Relaxed structures from a DFT study of AlMe3 adsorbed on bare NiO(100)

They can include metastable forms and reference structures, such as a clean host or a free molecule. Learned potentials proposed many of the starting structures, and made any amorphous part.

A slab (AlC3H9Ni48O48), relaxed in r2SCAN+rVV10 with the first 32 atoms held:
109
Lattice="11.7369 0 0 0 11.7369 0 0 0 25" pbc="T T F"
O 1.479 1.464 5
O 4.413 1.464 5
O 7.348 1.464 5
O 10.282 1.464 5
Ni 0.016 2.931 5.016
Ni 2.951 2.931 5.016
Ni 5.885 2.931 5.016
Ni 8.819 2.931 5.016
O 1.479 4.398 5
O 4.413 4.398 5
O 7.348 4.398 5
O 10.282 4.398 5
Ni 0.016 5.865 5.016
Ni 2.951 5.865 5.016
Ni 5.885 5.865 5.016
Ni 8.819 5.865 5.016
O 1.479 7.332 5
O 4.413 7.332 5
O 7.348 7.332 5
O 10.282 7.332 5
Ni 0.016 8.799 5.016
Ni 2.951 8.799 5.016
Ni 5.885 8.799 5.016
Ni 8.819 8.799 5.016
O 1.479 10.266 5
O 4.413 10.266 5
O 7.348 10.266 5
O 10.282 10.266 5
Ni 0.016 11.733 5.016
Ni 2.951 11.733 5.016
Ni 5.885 11.733 5.016
Ni 8.819 11.733 5.016
O -0.001 0.006 7.085
O 2.923 0.001 7.09
Ni 1.471 1.454 7.063
Ni 4.393 1.464 7.065
Ni 7.331 1.466 7.054
Ni 10.263 1.463 7.053
O 0.008 2.918 7.063
O 2.92 2.925 7.087
O 5.868 2.936 7.054
O 8.798 2.937 7.054
Ni 1.465 4.399 7.055
Ni 4.397 4.399 7.057
Ni 7.331 4.401 7.057
Ni 10.264 4.401 7.052
O 2.931 5.867 7.056
O 5.866 5.866 7.056
O 8.799 5.865 7.057
O 11.728 5.866 7.055
Ni 1.462 7.333 7.054
Ni 4.399 7.332 7.056
Ni 7.333 7.332 7.055
Ni 10.264 7.333 7.057
O 2.931 8.794 7.053
O 5.87 8.795 7.053
O 8.798 8.798 7.056
O 11.727 8.796 7.054
Ni 1.463 10.27 7.063
Ni 4.398 10.265 7.052
Ni 7.332 10.265 7.056
Ni 10.266 10.267 7.056
O 5.869 11.734 7.054
O 8.796 11.733 7.056
Ni 8.772 0 9.097
O 4.413 1.482 9.096
O 7.319 1.464 9.114
O 10.236 1.484 9.091
Ni 5.854 2.935 9.095
Ni 8.767 2.935 9.096
Ni 11.664 2.979 9.088
O 1.429 4.412 9.093
O 4.395 4.422 9.107
O 7.317 4.403 9.119
O 10.239 4.411 9.113
Ni 2.908 5.876 9.097
Ni 5.849 5.872 9.1
Ni 8.774 5.871 9.101
Ni 11.711 5.879 9.097
O 1.448 7.332 9.114
O 4.381 7.33 9.115
O 7.318 7.331 9.117
O 10.246 7.333 9.118
Ni 2.911 8.79 9.09
Ni 5.854 8.792 9.096
Ni 8.775 8.798 9.101
Ni 11.711 8.794 9.095
O 1.429 10.241 9.093
O 4.418 10.23 9.082
O 7.32 10.268 9.116
O 10.228 10.255 9.108
Ni 5.856 11.733 9.091
O 1.432 1.482 9.226
Ni 2.948 2.982 9.166
Ni 2.984 11.672 9.21
Ni 11.665 11.705 9.16
Al 1.692 1.23 11.025
H 3.278 3.439 11.226
H 11.206 11.417 11.252
H 4.179 0.009 11.432
H 2.936 10.471 11.405
C 3.106 11.547 11.462
C 11.696 0.55 11.725
C 2.411 2.956 11.711
H 10.925 1.322 11.791
H 1.651 3.736 11.8
H 2.818 0.066 12.499
H 0.158 0.194 12.744
H 2.789 2.742 12.719

A slab (AlC3H9Ni48O48), relaxed in r2SCAN+rVV10 with the first 32 atoms held:
109
Lattice="11.7369 0 0 0 11.7369 0 0 0 25" pbc="T T F"
O 1.479 1.464 5
O 4.413 1.464 5
O 7.348 1.464 5
O 10.282 1.464 5
Ni 0.016 2.931 5.016
Ni 2.951 2.931 5.016
Ni 5.885 2.931 5.016
Ni 8.819 2.931 5.016
O 1.479 4.398 5
O 4.413 4.398 5
O 7.348 4.398 5
O 10.282 4.398 5
Ni 0.016 5.865 5.016
Ni 2.951 5.865 5.016
Ni 5.885 5.865 5.016
Ni 8.819 5.865 5.016
O 1.479 7.332 5
O 4.413 7.332 5
O 7.348 7.332 5
O 10.282 7.332 5
Ni 0.016 8.799 5.016
Ni 2.951 8.799 5.016
Ni 5.885 8.799 5.016
Ni 8.819 8.799 5.016
O 1.479 10.266 5
O 4.413 10.266 5
O 7.348 10.266 5
O 10.282 10.266 5
Ni 0.016 11.733 5.016
Ni 2.951 11.733 5.016
Ni 5.885 11.733 5.016
Ni 8.819 11.733 5.016
Ni 10.265 4.399 7.049
O 0.004 0.002 7.085
O 2.918 0.009 7.065
Ni 1.45 1.474 7.064
Ni 4.398 1.465 7.056
Ni 7.333 1.462 7.054
Ni 10.268 1.463 7.06
O 2.922 2.921 7.088
O 5.866 2.93 7.056
O 8.793 2.931 7.053
O 11.734 2.926 7.089
Ni 1.463 4.394 7.064
Ni 4.398 4.397 7.057
Ni 7.332 4.399 7.056
O 2.937 5.868 7.054
O 5.866 5.865 7.056
O 8.793 5.871 7.052
O 11.734 5.87 7.053
Ni 1.466 7.331 7.054
Ni 4.401 7.331 7.057
Ni 7.332 7.333 7.056
Ni 10.266 7.332 7.056
O 2.936 8.799 7.055
O 5.865 8.799 7.057
O 8.799 8.797 7.056
O 11.734 8.797 7.056
Ni 1.462 10.266 7.056
Ni 4.4 10.264 7.051
Ni 7.334 10.263 7.057
Ni 10.267 10.265 7.056
O 5.865 11.728 7.055
O 8.795 11.726 7.054
O 4.4 1.443 9.096
O 10.225 1.444 9.091
O 7.317 1.463 9.114
Ni 5.86 2.927 9.098
Ni 8.776 2.931 9.09
O 1.468 4.423 9.094
O 4.408 4.41 9.107
O 7.316 4.396 9.115
O 10.216 4.435 9.079
Ni 2.915 5.87 9.094
Ni 5.854 5.867 9.1
Ni 8.774 5.871 9.096
Ni 11.715 5.874 9.091
O 1.45 7.333 9.114
O 4.388 7.331 9.118
O 7.317 7.333 9.117
O 10.253 7.334 9.116
Ni 2.916 8.785 9.096
Ni 5.853 8.792 9.101
Ni 8.779 8.793 9.101
Ni 11.718 8.788 9.098
O 10.241 10.242 9.108
O 1.469 10.253 9.094
O 4.396 10.253 9.112
O 7.318 10.261 9.118
Ni 2.965 11.684 9.093
Ni 5.862 11.729 9.096
Ni 8.777 11.73 9.095
O 1.467 1.444 9.228
Ni 2.972 2.959 9.17
Ni 11.655 2.992 9.207
Ni 11.686 11.683 9.159
Al 1.217 1.712 11.026
H 3.451 3.281 11.22
H 11.409 11.23 11.253
H 10.456 2.925 11.414
H 11.704 4.195 11.409
C 11.529 3.119 11.461
C 2.947 2.427 11.708
C 0.537 11.718 11.735
H 3.716 1.657 11.815
H 1.308 10.945 11.807
H 0.062 2.857 12.5
H 2.728 2.82 12.71
H 0.173 0.181 12.751

The free adsorbate (AlC3H9), relaxed in r2SCAN+rVV10:
13
AlC3H9
Al -0.004 0.006 0.005
C 0.531 1.884 0.04
H 0.475 2.311 -0.968
H 1.555 2.039 0.389
H -0.132 2.494 0.659
C -1.89 -0.483 -0.121
H -2.572 0.37 -0.099
H -2.18 -1.157 0.692
H -2.089 -1.036 -1.046
C 1.355 -1.394 0.086
H 0.986 -2.381 -0.203
H 2.223 -1.164 -0.54
H 1.742 -1.488 1.107
